Relaxed crystal structures

Sn4Sb2P (R-3m), relaxed in r2SCAN+rVV10:
{"group": "R-3m", "cell": {"a": 4.212, "c": 36.912}, "sites": [["Sn", "6c", 0, 0, 0.1377], ["Sn", "6c", 0, 0, 0.2941], ["Sb", "6c", 0, 0, 0.4277], ["P", "3a", 0, 0, 0]]}

Cd2Sn2Sb3P (C2), relaxed in r2SCANh:
{"group": "C2", "cell": {"a": 14, "b": 6.418, "c": 6.36, "beta": 116.22}, "sites": [["Cd", "4c", 0.1152, 0, 0.8424], ["Sn", "4c", 0.1207, 0.4645, 0.3847], ["Sb", "2a", 0, 0.7257, 0], ["Sb", "4c", 0.2498, 0.7263, 0.7558], ["P", "2b", 0, 0.2417, 0.5]]}

Mg2Sn2Sb3P (C2), relaxed in r2SCAN+rVV10:
{"group": "C2", "cell": {"a": 13.888, "b": 6.424, "c": 6.316, "beta": 116.22}, "sites": [["Mg", "4c", 0.1127, 0, 0.8405], ["Sn", "4c", 0.1219, 0.4619, 0.3864], ["Sb", "2a", 0, 0.7217, 0], ["Sb", "4c", 0.2491, 0.7255, 0.7602], ["P", "2b", 0, 0.239, 0.5]]}
